Relaxed structures: Fd-3m HfW2(100) on Cmcm HfGe2(010)

1 cell of HfW2(100) on 2 of HfGe2(010), with [01-1] along [101]; the film is strained by +0.0% and −1.2% in the plane and +0.6% along its normal. The learned potential PET-MAD placed the film on the substrate, for up to three pairs of terminations. DFT then relaxed up to 6 Å on each side of the interface, with the rest of the substrate held and the rest of the film rigid, and the same atoms of each slab alone.

The interface (16 Ge, 15 Hf and 14 W atoms), relaxed in r2SCAN+rVV10:
45
Lattice="3.7328 3.7797 0 -3.7328 3.7797 0 0 0 40.32" pbc="T T F"
Ge 0.933 1.896 6.881
Ge -0.93 3.79 6.9
Ge 2.803 3.79 6.9
Ge 0.933 5.676 6.881
Hf -0.933 1.889 9.189
Hf -0.933 5.669 9.189
Ge -2.8 3.778 9.55
Ge 0.933 3.778 9.55
Ge -0.933 3.78 11.444
Ge 2.8 3.78 11.444
Hf 0.933 1.89 12.14
Hf 0.933 5.67 12.14
Ge -0.933 1.89 14.297
Ge -2.8 3.78 14.289
Ge 0.933 3.78 14.289
Ge -0.933 5.67 14.297
Hf 2.834 3.83 16.448
Hf -0.957 3.848 16.453
Ge 0.937 1.924 17.063
Ge 0.971 5.773 17.554
Ge -0.501 0.834 19.118
Hf 0.696 3.559 19.148
Ge -1.238 5.194 19.705
Hf -2.32 2.628 20.464
W 0.504 1.667 21.384
W 2.363 3.496 21.379
Hf -0.401 4.473 22.366
W -1.365 1.663 23.268
W -3.231 3.545 23.272
Hf 1.438 2.593 24.227
W -1.362 3.549 25.178
W 0.504 5.436 25.175
Hf -0.433 0.712 26.123
W 0.501 3.547 27.081
W -1.365 5.437 27.081
Hf -2.298 2.602 28.032
W 0.505 1.66 28.982
W 2.368 3.546 28.983
Hf -0.431 4.494 29.941
W -1.367 1.658 30.881
W -3.227 3.549 30.881
Hf 1.436 2.603 31.812
W -1.352 3.557 32.77
W 0.499 5.431 32.766
Hf -0.427 0.717 33.482

The strained slab of Fd-3m HfW2(100) alone (7 Hf and 14 W atoms), relaxed in r2SCAN+rVV10:
21
Lattice="3.7328 3.7797 0 -3.7328 3.7797 0 0 0 25.6" pbc="T T F"
W 0.528 1.83 6.82
W 2.38 3.48 6.82
Hf -0.413 4.545 7.671
W -1.354 1.709 8.554
W -3.204 3.602 8.554
Hf 1.454 2.655 9.545
W -1.346 3.6 10.476
W 0.521 5.49 10.476
Hf -0.413 0.765 11.43
W 0.521 3.6 12.38
W -1.346 5.49 12.38
Hf -2.279 2.656 13.33
W 0.524 1.714 14.281
W 2.387 3.6 14.282
Hf -0.412 4.547 15.239
W -1.347 1.711 16.179
W -3.208 3.603 16.18
Hf 1.456 2.657 17.111
W -1.332 3.61 18.068
W 0.518 5.485 18.064
Hf -0.408 0.771 18.78

The interface (16 Ge, 15 Hf and 14 W atoms), relaxed in r2SCAN+rVV10:
45
Lattice="3.7328 3.7797 0 -3.7328 3.7797 0 0 0 40.32" pbc="T T F"
Ge 0.933 1.887 6.989
Ge 0.933 5.667 6.989
Hf -0.936 3.778 7.148
Hf 2.797 3.778 7.148
Ge -0.935 1.887 9.119
Ge -0.935 5.667 9.119
Hf -2.799 3.775 9.842
Hf 0.933 3.775 9.842
Ge 0.933 1.89 11.972
Ge -0.933 3.78 11.98
Ge 2.8 3.78 11.98
Ge 0.933 5.67 11.972
Hf -0.933 1.89 14.13
Hf -0.933 5.67 14.13
Ge -2.8 3.78 14.826
Ge 0.933 3.78 14.826
Ge -0.936 3.788 16.625
Ge 2.793 3.782 16.606
Hf 0.921 1.889 17.291
Hf 0.931 5.682 17.315
Ge -0.904 1.862 19.449
Ge -2.846 3.815 19.449
Ge 0.968 3.697 19.538
Ge -1.029 5.708 19.538
W -0.951 3.775 21.347
W 0.933 5.674 21.335
Hf 1.855 2.831 22.305
W -0.952 1.875 23.239
W -2.823 3.769 23.24
Hf -0.016 4.715 24.17
W 0.92 1.883 25.131
W 2.777 3.763 25.137
Hf -1.883 2.823 26.087
W 0.916 3.769 27.038
W -0.95 5.659 27.038
Hf -0.017 0.934 27.988
W -0.947 3.772 28.938
W 0.916 5.658 28.939
Hf 1.85 2.826 29.897
W -0.946 1.881 30.838
W -2.818 3.769 30.837
Hf -0.015 4.715 31.769
W 0.93 1.889 32.726
W 2.78 3.763 32.722
Hf -1.879 2.829 33.438

The interface (16 Ge, 15 Hf and 14 W atoms), relaxed in r2SCAN+rVV10:
45
Lattice="3.7328 3.7797 0 -3.7328 3.7797 0 0 0 40.32" pbc="T T F"
Ge 0.933 1.896 6.941
Ge 0.933 5.676 6.941
Ge -0.93 3.79 6.96
Ge 2.803 3.79 6.96
Hf -0.933 1.889 9.249
Hf -0.933 5.669 9.249
Ge -2.8 3.778 9.61
Ge 0.933 3.778 9.61
Ge -0.933 3.78 11.504
Ge 2.8 3.78 11.504
Hf 0.933 1.89 12.2
Hf 0.933 5.67 12.2
Ge -2.8 3.78 14.349
Ge 0.933 3.78 14.349
Ge -0.933 1.89 14.357
Ge -0.933 5.67 14.357
Hf -0.925 3.684 16.5
Hf 2.792 3.874 16.5
Ge 1.108 1.912 17.339
Ge 0.759 5.646 17.34
Ge -0.933 1.888 18.824
Hf -2.799 3.778 19.456
Hf 0.933 3.779 19.767
Ge -0.934 5.669 19.768
Hf -0.931 1.886 21.538
W -1.832 4.729 22.086
W -0.029 6.602 22.087
Hf 0.936 3.775 23.177
W 0.012 0.928 24.093
W -1.873 2.842 24.093
Hf -0.931 5.665 25.003
W 0.005 2.83 25.989
W 1.867 4.72 25.989
Hf -2.797 3.775 26.931
W 1.869 2.83 27.881
W 0.003 4.72 27.881
Hf -0.93 1.885 28.855
W -1.861 4.722 29.789
W 0.003 6.608 29.789
Hf 0.939 3.775 30.751
W 0.011 0.936 31.7
W -1.861 2.832 31.701
Hf -0.926 5.666 32.587
W 0.071 2.912 33.438
W 1.809 4.651 33.442

The strained slab of Fd-3m HfW2(100) alone (7 Hf and 14 W atoms), relaxed in r2SCAN+rVV10:
21
Lattice="3.7328 3.7797 0 -3.7328 3.7797 0 0 0 25.6" pbc="T T F"
Hf -0.928 1.882 6.825
W -1.84 4.74 7.52
W -0.016 6.582 7.52
Hf 0.939 3.772 8.523
W 0.013 0.93 9.416
W -1.87 2.833 9.416
Hf -0.928 5.66 10.36
W 0.001 2.821 11.323
W 1.876 4.72 11.322
Hf -2.795 3.77 12.268
W 1.871 2.825 13.219
W 0.005 4.715 13.219
Hf -0.928 1.88 14.193
W -1.859 4.717 15.127
W 0.005 6.603 15.127
Hf 0.941 3.77 16.089
W 0.013 0.931 17.038
W -1.86 2.827 17.039
Hf -0.925 5.661 17.924
W 0.073 2.907 18.775
W 1.811 4.646 18.779
